Relaxed structures: P63/mmc PtSn(10-11) on Fm-3m TiC(100)

1 cell of PtSn(10-11) on 3 of TiC(100), with [1-210] along [001]; the film is strained by +4.8% and −0.7% in the plane and −1.8% along its normal. The learned potential PET-MAD placed the film on the substrate, for up to three pairs of terminations. DFT then relaxed up to 6 Å on each side of the interface, with the rest of the substrate held and the rest of the film rigid, and the same atoms of each slab alone.

The interface (18 C, 8 Pt, 8 Sn and 18 Ti atoms), relaxed in r2SCAN+rVV10:
52
Lattice="3.0589 3.0589 0 -6.1178 3.0589 0 0 0 35.84" pbc="T T F"
C -0.001 0 6.517
C -3.06 3.059 6.517
C -0.001 3.059 6.517
Ti -1.531 1.53 6.618
Ti 1.528 1.53 6.618
Ti -1.531 4.589 6.618
Ti -0.001 0.002 8.707
C -1.531 1.529 8.691
C 1.528 1.529 8.691
Ti -3.06 3.061 8.707
Ti -0.001 3.061 8.707
C -1.531 4.588 8.691
C -3.059 3.058 10.844
C 0 3.058 10.844
C 3.059 3.058 10.844
Ti -1.53 1.532 10.851
Ti 1.528 1.532 10.851
Ti -1.53 4.591 10.851
Ti -0.003 0.002 12.997
C -1.531 1.53 13.01
C 1.529 1.531 13.021
Ti -3.058 3.057 12.997
Ti -0.002 3.06 12.998
C -1.53 4.588 13.02
Ti -1.531 1.529 15.146
Ti -4.588 4.585 15.128
Ti -1.535 4.593 15.13
C -3.063 3.062 15.193
C -0.001 3.058 15.169
C -3.055 6.113 15.195
Ti -0.011 3.068 17.204
C -1.53 1.528 17.276
Ti -3.05 3.05 17.254
Ti 3.058 3.057 17.252
C -4.582 4.58 17.38
C -1.532 4.588 17.383
Pt -1.577 1.579 19.401
Sn 1.237 1.824 19.573
Sn -1.226 4.284 19.693
Pt -2.908 5.965 20.949
Sn -1.629 1.641 22.184
Pt -1.329 4.385 22.501
Sn -4.068 4.063 22.658
Pt 0.332 2.761 23.876
Sn -1.403 4.497 25.207
Pt -4.16 4.193 25.373
Sn -0.794 0.829 25.542
Pt -2.517 2.552 26.8
Sn -4.256 4.281 28.115
Pt -0.885 0.911 28.223
Sn -0.519 3.61 28.528
Pt -2.225 5.307 29.401

The strained slab of P63/mmc PtSn(10-11) alone (8 Pt and 8 Sn atoms), relaxed in r2SCAN+rVV10:
16
Lattice="3.0589 3.0589 0 -6.1178 3.0589 0 0 0 23.04" pbc="T T F"
Sn 1.121 1.925 6.557
Pt -1.617 1.615 6.74
Sn -1.214 4.269 6.804
Pt -2.936 5.982 8.028
Sn -1.63 1.626 9.373
Pt -1.337 4.379 9.568
Sn -4.089 4.073 9.707
Pt 0.31 2.753 11.015
Sn -1.417 4.47 12.304
Pt -4.174 4.167 12.469
Sn -0.808 0.803 12.638
Pt -2.531 2.526 13.897
Sn -4.27 4.254 15.212
Pt -0.899 0.884 15.319
Sn -0.533 3.583 15.624
Pt -2.239 5.28 16.498

The interface (18 C, 8 Pt, 8 Sn and 18 Ti atoms), relaxed in r2SCAN+rVV10:
52
Lattice="3.0589 3.0589 0 -6.1178 3.0589 0 0 0 36" pbc="T T F"
C -0.001 0 6.563
C -3.06 3.059 6.563
C -0.001 3.059 6.563
Ti -1.531 1.53 6.664
Ti 1.528 1.53 6.664
Ti -1.531 4.589 6.664
C -1.531 1.529 8.736
C 1.528 1.529 8.736
C -1.531 4.588 8.736
Ti -0.001 0.002 8.753
Ti -3.06 3.061 8.753
Ti -0.001 3.061 8.753
Ti -1.53 1.532 10.897
Ti 1.528 1.532 10.897
C -3.059 3.058 10.889
C 0 3.058 10.889
C 3.059 3.058 10.889
Ti -1.53 4.591 10.897
Ti -0.001 0.002 13.051
C -1.53 1.532 13.059
C 1.528 1.532 13.057
Ti -3.063 3.063 13.056
Ti 0.001 3.058 13.055
C -1.533 4.593 13.061
C 0 0.002 15.232
Ti -1.533 1.535 15.194
Ti 1.529 1.532 15.207
C -3.061 3.063 15.224
C -0.003 3.063 15.212
Ti -1.532 4.593 15.196
Ti -0.003 0.007 17.312
C 1.516 1.547 17.338
Ti -3.033 3.036 17.334
Ti -0.024 3.084 17.307
C -1.55 1.555 17.364
C -1.518 4.581 17.377
Pt -4.576 4.582 19.348
Sn -0.219 3.26 20.38
Pt -2.941 2.937 20.691
Sn -2.625 5.683 20.809
Pt -1.316 1.283 22.098
Sn -3.039 3.008 23.357
Pt -2.725 5.756 23.549
Sn 0.622 2.403 23.671
Pt -1.095 4.11 24.991
Sn -2.812 5.825 26.273
Pt 0.548 2.464 26.417
Sn -2.223 2.179 26.621
Pt -3.986 3.936 27.982
Sn 0.415 2.595 29.174
Pt -2.227 2.173 29.268
Sn -1.913 4.92 29.45

The strained slab of P63/mmc PtSn(10-11) alone (8 Pt and 8 Sn atoms), relaxed in r2SCAN+rVV10:
16
Lattice="3.0589 3.0589 0 -6.1178 3.0589 0 0 0 23.04" pbc="T T F"
Pt 1.454 1.62 6.553
Sn -0.243 3.305 7.444
Pt -2.95 2.958 7.717
Sn -2.658 5.732 7.835
Pt -1.322 1.338 9.16
Sn -3.048 3.049 10.389
Pt -2.729 5.782 10.556
Sn 0.631 2.435 10.713
Pt -1.093 4.152 12.027
Sn -2.81 5.867 13.309
Pt 0.55 2.506 13.453
Sn -2.221 2.221 13.657
Pt -3.985 3.978 15.018
Sn 0.417 2.637 16.21
Pt -2.225 2.215 16.304
Sn -1.911 4.962 16.486
